Relaxed point defects in ZrMo2O8 (C2/m)

Each is one defect in a periodic cell, named by the atoms that it adds and removes. Nearby atoms may have rearranged, and its site needn't be the most stable one. Unless it was free, the lattice is the bulk crystal's, which may come from another functional.

One interstitial Zr atom (Mo12O48Zr7, charge +1, atomic moments summing to 0.9 μB), loosely relaxed in HSE06:
67
Lattice="9.7102 0 -0.1795 4.8551 9.0364 -0.0897 -0.62 0 10.7455" pbc="T T T"
Zr 4.882 3.012 -0.084
Zr 11.81 8.527 0.392
O 8.734 7.529 0.73
O 8.49 1.298 0.828
O 3.735 1.519 0.811
O 3.761 4.373 0.85
O 8.773 4.506 0.79
O 13.637 7.752 0.807
O 11.423 6.482 0.956
O 6.456 3.086 1.324
O 6.421 8.993 1.292
Mo 8.188 2.967 1.52
Mo 8.16 9.032 1.496
Mo 3.549 5.985 1.726
O 10.592 2.887 1.801
O 5.766 0.158 1.921
O 5.65 5.944 1.984
O 8.369 2.979 3.198
O 3.621 0.018 3.289
O 3.304 5.942 3.373
Mo 10.948 2.954 3.473
Mo 6.155 6.045 3.651
O 7.894 6.019 3.697
Mo 5.848 0.052 3.777
O 2.988 3.033 3.795
O 12.567 9.029 3.778
O 10.394 4.471 4.229
O 10.394 7.42 4.249
O 5.576 1.715 4.348
O 5.576 7.55 4.346
O 0.744 1.446 4.43
O 5.577 4.609 4.476
Zr 9.201 0.023 5.13
Zr 9.4 5.95 5.221
Zr 4.445 3.088 5.322
O 3.332 1.461 6.003
O 8.219 7.533 6.005
O 13.184 7.542 6.147
O 8.311 1.554 6.19
O 8.212 4.543 6.183
O 3.351 4.521 6.303
O 10.804 6.086 6.734
Mo 7.651 9.033 6.717
O 5.885 2.975 6.837
O 5.923 9.024 6.8
O 5.826 0.103 6.87
Mo 7.663 3.028 6.926
O 10.513 3.075 7.131
Mo 2.869 6.053 7.059
O 5.582 5.958 7.264
O 3.49 0.1 8.406
Mo 5.579 0.093 8.534
O 8.045 3.027 8.566
O 3.222 6.023 8.708
Mo 5.906 5.99 8.917
Mo 1.138 3.06 8.954
O 2.895 2.989 9.071
O 7.665 6.03 9.064
O 12.28 8.958 9.265
O 10.274 4.561 9.527
O 10.132 7.607 9.542
O 5.352 7.542 9.619
O 0.519 1.556 9.696
O 5.362 4.489 9.68
O 5.367 1.315 9.956
Zr -0.504 0.044 10.543
Zr 9.17 5.965 10.527

One interstitial O atom (Mo12O49Zr6, charge -2), loosely relaxed in r2SCAN+rVV10:
67
Lattice="9.7102 0 -0.1795 4.8551 9.0364 -0.0897 -0.62 0 10.7455" pbc="T T T"
Zr 9.683 6.253 -0.174
Zr 4.835 2.985 -0.079
O 9.775 8.371 -0.052
O 3.734 1.548 0.749
O 8.665 4.485 0.685
O 8.657 1.516 0.798
O 13.543 7.565 0.756
O 3.704 4.514 0.904
O 8.153 7.017 0.998
Mo 8.251 8.843 1.218
O 1.589 0.008 1.305
O 11.174 6.126 1.327
O 6.313 3.086 1.436
Mo 8.096 3.056 1.525
O 10.788 3.024 1.739
Mo 3.235 6.048 1.673
O 6.378 0.135 1.867
O 5.781 5.986 1.886
O 8.761 8.97 2.868
O 8.521 3.091 3.204
Mo 11.015 3.013 3.428
O 3.551 6.028 3.369
Mo 6.155 0.043 3.536
Mo 6.137 6.056 3.555
O 7.91 6.056 3.694
O 3.079 3.004 3.796
O 7.89 0.053 3.969
O 10.508 7.464 4.12
O 10.534 4.565 4.2
O 5.596 1.602 4.251
O 5.622 7.607 4.297
O 0.785 1.476 4.381
O 5.649 4.536 4.361
Zr 9.432 6.043 5.14
Zr 4.557 3.041 5.28
Zr -0.268 0.037 5.443
O 8.277 4.605 6.123
O 8.365 7.518 6.142
O 3.438 4.495 6.227
O 13.233 7.604 6.179
O 8.401 1.505 6.291
O 3.465 1.595 6.263
O 10.918 6.062 6.598
O 6.056 3 6.727
O 1.268 0.014 6.817
Mo 3.037 0.026 7.03
Mo 7.828 3.072 6.955
Mo 2.969 6.035 7.023
O 10.266 3.198 7.199
O 5.473 5.969 7.227
O 5.316 0.053 7.442
O 3.087 0.034 8.74
O 8.008 3.131 8.653
O 3.217 5.963 8.712
Mo 10.669 3.078 8.88
Mo 5.83 6.045 8.915
O 7.596 6.1 9.022
O 2.737 3.083 9.138
O 10.32 7.043 9.129
Mo 10.443 8.875 9.066
O 12.225 8.973 9.226
O 5.245 7.602 9.588
O 0.399 1.485 9.685
O 5.268 1.577 9.745
O 5.335 4.546 9.73
O 10.138 4.487 9.778
Zr 9.069 0.034 10.556

One interstitial O atom (Mo12O49Zr6, charge +2, atomic moments summing to 1.7 μB), loosely relaxed in r2SCAN+rVV10:
67
Lattice="9.7102 0 -0.1795 4.8551 9.0364 -0.0897 -0.62 0 10.7455" pbc="T T T"
O 8.672 7.596 0.569
O 3.762 1.479 0.666
O 13.65 7.516 0.727
O 11.725 8.927 0.7
O 8.752 1.517 0.799
O 8.618 4.611 0.76
O 3.751 4.428 0.852
O 11.232 6.152 1.218
O 6.367 2.927 1.314
Mo 3.264 0.008 1.475
Mo 8.143 3.054 1.518
O 6.375 9.023 1.457
O 5.988 0.18 1.598
Mo 3.295 5.984 1.616
O 10.716 3.101 1.814
O 5.852 5.915 1.91
O 4.064 0.005 3.095
O 8.385 3.076 3.21
O 3.523 5.943 3.309
Mo 11.016 3.034 3.497
O 12.568 9.017 3.544
Mo 6.16 5.99 3.593
O 7.938 6.065 3.75
Mo 10.815 9.028 3.723
O 3.084 2.964 3.839
O 10.497 4.568 4.287
O 5.562 7.543 4.275
O 0.71 1.479 4.359
O 5.649 4.456 4.386
O 10.534 7.566 4.585
O 5.694 1.448 4.69
Zr 14.217 9.03 5.068
Zr 9.321 5.903 5.34
Zr 4.466 3.117 5.427
O 13.079 7.583 6.044
O 8.226 1.445 6.135
O 8.249 7.506 6.119
O 3.386 1.515 6.196
O 8.23 4.508 6.247
O 3.379 4.51 6.335
O 10.826 6.019 6.814
O 5.923 9.027 6.752
O 5.961 3.002 6.915
Mo 7.712 9.03 6.881
Mo 7.738 2.936 6.992
O 10.347 2.949 7.103
Mo 2.893 6.086 7.078
O 5.566 0.014 7.157
O 5.485 6.085 7.193
O 3.256 0.001 8.633
O 8.133 2.891 8.655
O 3.278 6.131 8.744
Mo 10.686 9.033 8.747
Mo 10.74 2.965 8.769
Mo 5.879 6.073 8.86
O 2.804 3.034 9.04
O 7.653 6.007 8.96
O 12.468 9.031 8.985
O 10.216 4.499 9.549
O 10.17 7.469 9.461
O 5.313 1.535 9.61
O 5.361 4.536 9.643
O 5.428 7.602 9.675
O 0.581 1.434 9.767
Zr 9.145 5.956 10.442
Zr 4.286 3.083 10.53
Zr -0.591 0.009 10.676

One interstitial O atom (Mo12O49Zr6, charge +4), loosely relaxed in r2SCAN+rVV10:
67
Lattice="9.7102 0 -0.1795 4.8551 9.0364 -0.0897 -0.62 0 10.7455" pbc="T T T"
O 13.465 7.448 0.482
O 8.621 7.567 0.452
O 3.769 1.442 0.632
O 3.729 4.427 0.617
O 8.696 1.494 0.763
O 8.686 4.675 0.806
O 11.328 8.358 1.07
O 6.38 3.086 1.174
Mo 8.079 8.997 1.317
O 6.321 8.96 1.412
Mo 8.144 3.078 1.479
Mo 4.02 5.909 1.51
O 6.386 0.502 1.691
O 10.63 3.074 1.856
O 10.994 7.411 1.897
O 5.815 5.912 2.007
O 3.037 5.903 2.897
O 8.937 8.923 2.885
O 8.247 3.057 3.174
Mo 11.013 2.997 3.523
Mo 10.832 8.937 3.722
O 12.601 8.917 3.7
O 3.086 2.94 3.831
Mo 6.278 5.972 3.804
O 8.014 6.038 3.85
O 0.689 1.454 4.399
O 10.459 4.486 4.366
O 5.589 7.442 4.438
O 5.643 4.519 4.531
O 5.635 1.422 4.567
O 10.452 7.552 4.67
Zr 9.328 0.05 5.291
Zr 4.41 2.969 5.466
Zr 9.412 5.833 5.499
O 13.037 7.547 6.044
O 3.358 1.436 6.244
O 8.195 7.399 6.201
O 8.207 1.42 6.255
O 3.334 4.466 6.267
O 8.132 4.499 6.273
O 5.93 8.973 6.846
O 5.909 2.938 6.935
O 10.874 5.971 6.924
Mo 7.718 8.937 6.956
Mo 7.684 2.943 7.064
O 10.238 3.031 7.145
Mo 2.957 6.03 7.075
O 5.348 6.061 7.073
O 10.355 8.922 7.062
O 8.153 8.94 8.612
O 8.038 2.963 8.736
O 3.388 6.056 8.747
Mo 10.697 8.896 8.725
Mo 10.744 2.997 8.778
Mo 5.697 6.049 8.759
O 7.521 5.973 8.778
O 2.808 3 8.946
O 12.478 8.956 8.881
O 10.228 7.341 9.52
O 5.383 1.411 9.599
O 5.339 4.496 9.564
O 0.573 1.438 9.731
O 10.233 4.479 9.66
O 5.366 7.549 9.668
Zr 8.892 5.919 10.174
Zr 9.08 0.079 10.432
Zr 4.328 2.924 10.401

One interstitial O atom (Mo12O49Zr6, charge -1, atomic moments summing to 0.8 μB), loosely relaxed in r2SCAN+rVV10:
67
Lattice="9.7102 0 -0.1795 4.8551 9.0364 -0.0897 -0.62 0 10.7455" pbc="T T T"
Zr 9.646 6.028 -0.122
Zr 4.792 3.048 -0.047
O 8.615 4.433 0.702
O 3.976 7.342 0.657
O 8.577 1.368 0.826
O 3.718 4.543 0.807
O 3.604 1.641 0.881
O 8.621 7.47 0.914
O 11.136 5.793 1.297
O 6.315 8.98 1.256
O 6.309 2.97 1.415
Mo 8.088 2.948 1.543
Mo 3.226 0.047 1.671
Mo 3.235 6.065 1.659
O 10.681 2.953 1.799
O 6.183 5.923 1.823
O 5.434 0.233 1.96
O 12.015 7.572 2.444
O 8.427 3.064 3.218
O 3.949 5.794 3.23
O 3.199 0.104 3.366
Mo 11.027 8.99 3.43
Mo 11.033 3.07 3.472
Mo 6.169 5.977 3.519
O 7.984 0.259 3.735
O 3.101 3.048 3.772
O 7.936 6.073 3.835
O 10.54 4.648 4.188
O 5.633 7.589 4.191
O 5.788 4.384 4.307
O 5.683 1.473 4.385
O 10.289 7.697 4.409
O 0.795 1.593 4.504
Zr 4.617 2.968 5.239
Zr 4.613 9.033 5.233
Zr 9.383 6.023 5.271
O 13.21 7.503 5.947
O 8.332 4.477 6.138
O 3.473 1.525 6.235
O 3.492 4.465 6.201
O 8.342 1.391 6.26
O 8.291 7.409 6.347
O 10.941 6.008 6.705
O 6.075 9.023 6.743
O 6.038 2.949 6.797
Mo 7.815 2.955 6.941
Mo 3.005 6 6.962
Mo 2.99 0.001 7.058
O 10.37 3.018 7.138
O 5.584 5.938 7.174
O 10.252 9.017 7.195
O 8.114 3.02 8.63
O 3.386 6.035 8.644
O 3.215 0.071 8.763
Mo 10.685 3.07 8.825
Mo 5.797 6.021 8.878
Mo 5.77 0.018 8.968
O 7.544 0.017 9.047
O 2.752 3.069 9.137
O 7.566 6.036 9.115
O 10.161 4.628 9.522
O 5.348 7.657 9.478
O 5.289 1.555 9.731
O 5.308 4.5 9.708
O 10.142 7.55 9.72
O 0.449 1.548 9.797
Zr 4.251 9.03 10.566

One interstitial O atom (Mo12O49Zr6, charge +1, atomic moments summing to 0.9 μB), loosely relaxed in r2SCAN+rVV10:
67
Lattice="9.7102 0 -0.1795 4.8551 9.0364 -0.0897 -0.62 0 10.7455" pbc="T T T"
Zr 14.552 9.028 -0.238
O 8.657 7.596 0.631
O 13.487 7.554 0.721
O 3.726 1.538 0.791
O 8.634 1.493 0.783
O 3.746 4.464 0.833
O 8.597 4.616 0.764
O 11.169 6.038 1.247
O 6.349 3.053 1.315
Mo 8.119 3.052 1.515
O 6.367 9.014 1.479
Mo 3.277 0.014 1.57
O 6.035 0.246 1.638
Mo 3.232 5.996 1.612
O 10.608 3.053 1.768
O 5.828 5.992 1.873
O 8.762 8.984 3.13
O 8.365 3.044 3.213
Mo 6.096 0.187 3.332
O 3.498 5.97 3.303
Mo 10.942 2.96 3.45
Mo 6.161 6.021 3.551
O 12.663 9.003 3.61
O 7.944 6.037 3.722
O 10.571 7.143 3.65
O 3.011 2.942 3.753
O 5.708 1.76 4.023
O 0.69 1.408 4.341
O 10.452 4.445 4.319
O 5.603 7.556 4.285
O 5.612 4.523 4.352
O 10.489 7.811 4.85
Zr 14.21 8.979 5.114
Zr 4.491 3.026 5.242
Zr 9.315 5.863 5.299
O 13.083 7.503 6.028
O 3.499 1.417 6.095
O 8.24 1.389 6.17
O 8.217 4.501 6.216
O 8.255 7.412 6.199
O 3.434 4.419 6.278
O 5.964 2.915 6.737
O 10.866 5.91 6.721
O 5.992 9.029 6.749
Mo 7.776 8.997 6.884
Mo 7.728 2.911 6.952
Mo 2.931 5.976 7.036
O 10.408 9.009 7.144
O 10.263 2.92 7.155
O 5.449 6.061 7.213
O 3.246 0.027 8.65
O 7.986 2.906 8.636
O 3.248 6.031 8.718
Mo 10.7 2.962 8.816
Mo 10.722 9.028 8.825
Mo 5.825 6.051 8.891
O 7.602 6.03 8.995
O 12.5 9.027 8.993
O 2.764 3.01 9.075
O 5.323 1.535 9.648
O 5.329 4.499 9.636
O 10.148 4.497 9.559
O 10.203 7.482 9.557
O 5.343 7.569 9.707
O 0.501 1.459 9.824
Zr 9.095 5.998 10.477
Zr 4.254 3.033 10.582

One interstitial O atom (Mo12O49Zr6, charge +3, atomic moments summing to 0.9 μB), loosely relaxed in r2SCAN+rVV10:
67
Lattice="9.7102 0 -0.1795 4.8551 9.0364 -0.0897 -0.62 0 10.7455" pbc="T T T"
O 13.472 7.459 0.512
O 8.568 7.586 0.462
O 3.697 1.483 0.692
O 8.653 1.533 0.711
O 3.7 4.439 0.661
O 8.747 4.685 0.869
O 11.199 8.62 0.984
O 6.377 3.223 1.184
O 6.245 8.957 1.433
Mo 8.016 9.006 1.357
Mo 8.134 3.089 1.482
Mo 4.019 5.93 1.543
O 6.18 0.722 1.777
O 10.651 3.022 1.848
O 10.978 7.572 1.824
O 5.849 5.947 1.97
O 8.769 8.896 2.935
O 3.181 5.905 3.011
O 8.262 3.01 3.176
Mo 11.027 2.954 3.513
Mo 10.907 8.894 3.613
O 12.658 8.914 3.721
O 3.1 2.906 3.806
Mo 6.285 5.955 3.771
O 8.017 5.995 3.827
O 10.473 4.445 4.349
O 0.717 1.414 4.405
O 5.617 1.367 4.466
O 5.656 4.485 4.474
O 5.625 7.419 4.454
O 10.469 7.486 4.535
Zr 9.356 0.019 5.307
Zr 4.454 2.916 5.411
Zr 9.445 5.84 5.45
O 13.065 7.515 6.032
O 3.375 1.434 6.248
O 3.388 4.427 6.244
O 8.24 7.386 6.2
O 8.25 1.398 6.266
O 8.167 4.499 6.26
O 5.951 2.915 6.87
O 10.903 5.936 6.873
O 5.975 8.949 6.85
Mo 7.723 2.939 7.043
Mo 2.986 5.988 7.049
Mo 7.762 8.925 6.958
O 5.377 6.037 7.09
O 10.347 8.935 7.072
O 10.235 3.022 7.169
O 8.166 8.927 8.623
O 8.022 2.966 8.724
O 3.378 6.031 8.726
Mo 10.684 8.909 8.743
Mo 10.723 2.995 8.814
Mo 5.706 6.027 8.784
O 7.532 5.953 8.845
O 12.461 8.97 8.889
O 2.788 3.002 8.994
O 10.247 7.325 9.489
O 5.346 1.42 9.628
O 5.302 4.476 9.561
O 0.549 1.428 9.743
O 10.2 4.478 9.679
O 5.345 7.536 9.661
Zr 8.909 5.972 10.249
Zr 9.053 0.063 10.468
Zr 4.285 2.915 10.476

One interstitial O atom (Mo24O97Zr12), loosely relaxed in r2SCAN+rVV10:
133
Lattice="9.4002 6.0243 5.1933 -5.4751 3.0121 10.8353 -0.31 -12.0485 5.3728" pbc="T T T"
Zr 0.013 -0.014 0.024
O 1.509 -0.025 1.542
O 3.707 -0.055 3.317
Mo 1.273 -3.017 3.649
O 5.667 1.644 4.164
O 0.784 -7.509 4.418
O 0.771 -4.557 4.415
O 0.758 -1.478 4.412
O 0.774 1.467 4.406
Zr 4.551 -2.976 5.271
Zr 4.522 2.999 5.276
Zr -0.305 -6.038 5.394
Zr -0.33 0.001 5.375
O 3.478 -4.472 6.237
O 3.483 1.45 6.173
O 8.303 4.534 6.169
O -1.412 -7.512 6.347
O -1.41 -4.561 6.345
O 3.353 -1.618 6.336
O -1.413 -1.485 6.333
O -1.425 1.473 6.332
O 6.029 -3.089 6.797
O 6.012 2.984 6.765
O 1.189 -6.016 6.868
O 1.131 0.021 6.886
Mo 7.787 2.991 6.917
Mo 2.967 -6.009 7.004
Mo 2.909 -0.031 7.022
Mo -1.92 -3.021 7.106
O 0.647 -9.042 7.323
O 0.656 -3.027 7.32
O 5.522 -0.006 7.274
O 0.651 3.005 7.328
O 8.13 -3.023 8.622
O 8.105 2.988 8.603
O 3.277 -6.015 8.691
O 3.24 0.022 8.703
O -1.601 -9.047 8.797
O -1.596 -3.019 8.791
O -1.605 3.002 8.793
Mo 5.851 -6.038 8.937
Mo 5.827 6.008 8.914
Mo 0.965 -9.043 9.009
Mo 0.982 -3.034 9.003
Mo 5.844 -0.006 8.953
Mo 0.969 3.001 9.014
Mo -3.892 -0.02 9.107
O 7.619 -0.012 9.092
O 7.603 6.011 9.059
O 2.741 -9.045 9.151
O -2.109 -6.026 9.243
O 2.756 -3.032 9.151
O -2.116 -0.029 9.247
O 2.745 3.005 9.162
O 5.318 -7.56 9.715
O 5.341 -4.496 9.697
O 5.321 -1.548 9.705
O 5.327 1.534 9.711
O 5.322 4.473 9.688
O 0.46 -7.505 9.779
O 0.467 -4.565 9.777
O 0.477 -1.493 9.77
O 0.463 1.459 9.775
O 0.458 4.537 9.781
O -4.386 1.517 9.892
Zr 4.234 -3.033 10.649
Zr -0.636 -6.032 10.745
Zr -0.619 -0.03 10.721
Zr 4.225 3.005 10.659
O 8 -4.569 11.546
O 3.121 -7.588 11.618
O 3.132 -4.506 11.613
O 3.137 -1.551 11.602
O 3.136 1.529 11.623
O 3.133 4.482 11.619
O -1.728 -7.503 11.711
O -1.728 -4.55 11.697
O -1.737 -1.471 11.704
O -1.7 1.488 11.663
O -1.744 4.551 11.703
O 0.847 -6.035 12.24
O 5.706 -3.033 12.158
O 0.856 -0.019 12.223
O 5.705 3.006 12.158
O 0.853 6.033 12.233
O -4.013 -9.042 12.336
O -4.024 -3.023 12.307
Mo 7.481 -3.028 12.304
Mo 2.622 -6.041 12.383
Mo 2.632 -0.017 12.375
Mo 2.627 6.022 12.384
Mo -2.239 -9.04 12.481
Mo -2.246 -3.015 12.464
Mo -2.19 3 12.47
O 5.193 -6.046 12.601
O 5.208 -0.015 12.591
O 0.351 3.112 12.61
O 5.197 6.015 12.613
O 0.323 -2.992 12.702
O -4.503 -6.035 12.798
O -4.509 -0.019 12.796
O 2.945 -6.041 14.068
O -1.943 -3.026 14.149
O 2.969 -0.028 14.057
O 2.945 6.024 14.071
Mo 5.517 -0.011 14.279
Mo 0.632 3.072 14.304
Mo 0.664 -3.027 14.386
Mo -4.19 -6.037 14.485
O 2.442 -3.011 14.523
O 2.391 3.019 14.492
O -2.415 -6.034 14.618
O -2.427 0.009 14.641
O 0.284 1.095 14.585
O 5.001 1.53 15.039
O 0.165 -4.583 15.123
O 5.012 -4.502 15.054
O 5.022 -1.549 15.056
O 4.989 4.463 15.051
O 0.12 -1.545 15.212
O -4.687 -7.578 15.264
O 0.16 1.906 15.879
Zr 3.922 -3.022 16.014
Zr 3.898 2.983 16.019
Zr -0.935 -6.024 16.112
O 2.832 -4.495 16.983
O 2.844 -1.562 17.002
O 2.824 1.501 16.974
O 2.82 4.467 16.976
O -2.013 -4.54 17.067
Mo 2.324 -0.03 17.772
O 0.059 -3.031 18.086
O 2.152 -3.028 19.928

One interstitial O atom (Mo12O49Zr6, charge +4), loosely relaxed in HSE06:
67
Lattice="9.7102 0 -0.1795 4.8551 9.0364 -0.0897 -0.62 0 10.7455" pbc="T T T"
O 8.659 7.575 0.444
O 13.524 7.443 0.511
O 3.784 1.421 0.63
O 3.759 4.427 0.63
O 8.737 1.519 0.736
O 8.728 4.667 0.772
O 6.414 3.082 1.11
O 11.365 8.338 1.101
Mo 8.106 8.989 1.292
Mo 8.159 3.082 1.425
O 6.362 8.949 1.374
Mo 4.051 5.903 1.506
O 6.415 0.453 1.726
O 10.677 3.079 1.905
O 11.036 7.391 1.865
O 5.832 5.894 2.053
O 8.978 8.923 2.843
O 3.074 5.902 2.865
O 8.231 3.062 3.099
Mo 11.004 3.003 3.557
O 12.552 8.924 3.725
Mo 6.261 5.964 3.841
Mo 10.797 8.955 3.757
O 3.061 2.938 3.899
O 7.982 6.038 3.9
O 0.649 1.472 4.398
O 10.43 4.488 4.366
O 5.557 7.421 4.442
O 5.621 4.524 4.548
O 5.608 1.412 4.608
O 10.414 7.583 4.687
Zr 9.303 0.054 5.273
Zr 4.387 2.978 5.503
Zr 9.404 5.842 5.502
O 13.04 7.549 6.053
O 8.219 1.436 6.248
O 8.203 7.403 6.23
O 3.375 1.427 6.275
O 3.344 4.48 6.301
O 8.171 4.493 6.304
O 5.921 8.975 6.788
O 5.924 2.952 6.909
O 10.884 5.983 6.894
Mo 7.691 8.934 6.942
Mo 7.681 2.942 7.044
Mo 2.948 6.047 7.067
O 5.341 6.073 7.093
O 10.382 8.928 7.106
O 10.288 3.007 7.161
O 8.079 8.934 8.583
O 8.012 2.944 8.696
O 3.366 6.083 8.72
Mo 10.705 8.898 8.749
Mo 10.749 2.988 8.782
O 7.486 5.959 8.784
Mo 5.679 6.052 8.758
O 12.466 8.962 8.931
O 2.799 2.993 8.978
O 5.295 4.509 9.543
O 10.209 7.351 9.511
O 5.333 1.389 9.598
O 10.212 4.481 9.6
O 5.358 7.548 9.638
O 0.556 1.445 9.714
Zr 8.889 5.913 10.133
Zr 9.097 0.077 10.435
Zr 4.323 2.936 10.393

One interstitial O atom (Mo12O49Zr6, charge +3, atomic moments summing to 0.9 μB), loosely relaxed in HSE06:
67
Lattice="9.7102 0 -0.1795 4.8551 9.0364 -0.0897 -0.62 0 10.7455" pbc="T T T"
O 13.504 7.449 0.527
O 8.582 7.588 0.465
O 3.711 1.47 0.698
O 8.677 1.547 0.697
O 3.729 4.445 0.671
O 8.766 4.671 0.865
O 11.201 8.62 0.995
O 6.399 3.217 1.135
Mo 8.026 9.002 1.34
Mo 8.135 3.087 1.449
O 6.266 8.956 1.392
Mo 4.04 5.927 1.531
O 6.195 0.712 1.817
O 11.002 7.579 1.791
O 10.677 3.019 1.893
O 5.847 5.938 2.017
O 8.756 8.888 2.904
O 3.178 5.901 2.956
O 8.236 3.011 3.121
Mo 11.023 2.955 3.54
Mo 10.9 8.908 3.615
Mo 6.276 5.952 3.8
O 12.625 8.907 3.768
O 3.079 2.909 3.862
O 7.991 5.995 3.862
O 10.449 4.441 4.339
O 0.691 1.426 4.406
O 5.593 1.346 4.47
O 5.639 4.494 4.475
O 5.604 7.403 4.45
O 10.438 7.505 4.499
Zr 9.359 0.018 5.307
Zr 4.453 2.923 5.426
Zr 9.448 5.852 5.438
O 13.095 7.511 6.047
O 8.267 7.396 6.212
O 3.41 1.427 6.269
O 8.285 1.413 6.265
O 3.419 4.436 6.265
O 8.209 4.496 6.269
O 5.986 2.916 6.824
O 10.925 5.945 6.821
O 5.999 8.95 6.805
Mo 7.767 8.924 6.939
Mo 7.739 2.942 7.018
Mo 2.988 5.994 7.032
O 5.394 6.038 7.128
O 10.378 8.932 7.111
O 10.269 3.025 7.203
O 8.134 8.925 8.589
O 8 2.962 8.681
O 3.353 6.038 8.693
Mo 10.722 2.998 8.834
Mo 5.688 6.023 8.804
Mo 10.679 8.903 8.765
O 7.494 5.946 8.894
O 12.435 8.968 8.935
O 2.769 3.003 9.036
O 10.215 7.33 9.483
O 5.311 1.406 9.615
O 5.258 4.486 9.557
O 5.316 7.529 9.648
O 0.526 1.443 9.737
O 10.177 4.477 9.662
Zr 8.9 5.968 10.249
Zr 9.059 0.066 10.466
Zr 4.283 2.905 10.475

One interstitial O atom (Mo12O49Zr6, charge +2, atomic moments summing to 1.7 μB), loosely relaxed in HSE06:
67
Lattice="9.7102 0 -0.1795 4.8551 9.0364 -0.0897 -0.62 0 10.7455" pbc="T T T"
O 8.696 7.615 0.565
O 3.794 1.457 0.673
O 8.668 4.609 0.724
O 11.753 8.948 0.706
O 8.815 1.543 0.785
O 3.799 4.429 0.813
O 4.002 7.479 0.884
O 11.269 6.148 1.119
O 6.411 2.933 1.21
O 6.404 9.022 1.438
Mo 3.281 0.004 1.455
Mo 8.163 3.064 1.457
Mo 3.311 5.976 1.55
O 6.057 0.215 1.6
O 10.769 3.145 1.885
O 5.92 5.869 1.98
O 8.959 9.025 2.968
O 8.351 3.101 3.131
O 3.495 5.923 3.224
Mo 10.995 3.047 3.555
Mo 6.147 5.973 3.648
O 12.512 9.012 3.551
Mo 10.775 9.028 3.769
O 3.041 2.975 3.947
O 7.902 6.05 3.861
O 0.658 1.493 4.343
O 10.445 4.557 4.342
O 5.517 7.529 4.253
O 5.593 4.466 4.438
O 10.498 7.596 4.642
O 5.655 1.428 4.727
Zr 14.181 9.028 5.032
Zr 9.306 5.906 5.397
Zr 4.45 3.114 5.482
O 13.083 7.568 6.029
O 8.229 1.456 6.115
O 3.388 1.504 6.243
O 8.25 7.513 6.173
O 8.252 4.494 6.305
O 3.4 4.525 6.397
O 5.899 9.026 6.682
O 10.837 6.026 6.812
O 5.976 2.995 6.903
Mo 7.667 9.03 6.876
Mo 7.734 2.919 6.984
O 10.377 2.916 7.134
Mo 2.885 6.102 7.077
O 5.609 0.016 7.173
O 5.524 6.108 7.219
O 3.178 0.004 8.61
O 8.107 2.845 8.628
O 3.256 6.178 8.721
Mo 10.707 9.033 8.742
Mo 10.742 2.948 8.781
Mo 5.884 6.086 8.869
O 7.639 6.015 8.983
O 12.47 9.027 9.013
O 2.789 3.021 9.067
O 10.142 7.489 9.413
O 10.191 4.48 9.516
O 5.287 1.523 9.552
O 5.333 4.553 9.602
O 5.427 7.608 9.659
O 0.578 1.433 9.767
Zr 9.165 5.964 10.401
Zr 4.305 3.077 10.491
Zr -0.588 0 10.677

One interstitial O atom (Mo12O49Zr6, charge +1, atomic moments summing to 0.9 μB), loosely relaxed in HSE06:
67
Lattice="9.7102 0 -0.1795 4.8551 9.0364 -0.0897 -0.62 0 10.7455" pbc="T T T"
Zr 4.854 9.03 -0.054
O 8.684 7.603 0.635
O 13.542 7.541 0.738
O 3.751 1.516 0.776
O 8.676 1.503 0.789
O 3.793 4.471 0.815
O 8.636 4.605 0.755
O 6.381 3.049 1.247
O 11.212 6.032 1.165
Mo 3.287 0.012 1.545
Mo 8.128 3.054 1.477
O 6.394 9.013 1.457
Mo 3.253 5.989 1.57
O 6.073 0.272 1.676
O 10.639 3.065 1.817
O 5.881 5.972 1.931
O 8.759 8.987 3.094
O 8.33 3.057 3.157
O 3.473 5.946 3.243
Mo 6.071 0.208 3.35
Mo 10.924 2.965 3.486
Mo 6.157 6.019 3.596
O 10.546 7.15 3.623
O 12.612 9.024 3.668
O 2.971 2.948 3.832
O 7.917 6.044 3.808
O 5.67 1.775 4.007
O 0.641 1.422 4.324
O 10.398 4.427 4.339
O 5.562 7.549 4.27
O 5.582 4.541 4.38
O 10.431 7.792 4.782
Zr 14.196 8.984 5.102
Zr 4.485 3.03 5.259
Zr 9.3 5.848 5.344
O 13.112 7.487 6.018
O 3.542 1.395 6.099
O 8.269 1.395 6.199
O 8.27 7.412 6.239
O 3.461 4.43 6.307
O 8.236 4.489 6.274
O 5.98 2.9 6.715
O 10.892 5.927 6.684
O 1.152 0.002 6.766
Mo 7.767 8.995 6.858
Mo 7.721 2.9 6.958
Mo 2.939 5.982 7.022
O 10.289 2.907 7.196
O 5.477 6.078 7.245
O 10.464 9.008 7.17
O 3.204 0.04 8.604
O 7.942 2.874 8.624
O 3.219 6.051 8.686
Mo 10.708 2.96 8.836
Mo 10.726 9.024 8.835
Mo 5.827 6.056 8.904
O 7.585 6.034 9.027
O 2.756 3.014 9.098
O 12.482 9.019 9.054
O 10.123 4.485 9.535
O 10.163 7.49 9.523
O 5.295 1.519 9.621
O 5.303 4.515 9.613
O 5.326 7.559 9.708
O 0.496 1.474 9.837
Zr 9.101 5.996 10.46
Zr 4.264 3.029 10.558
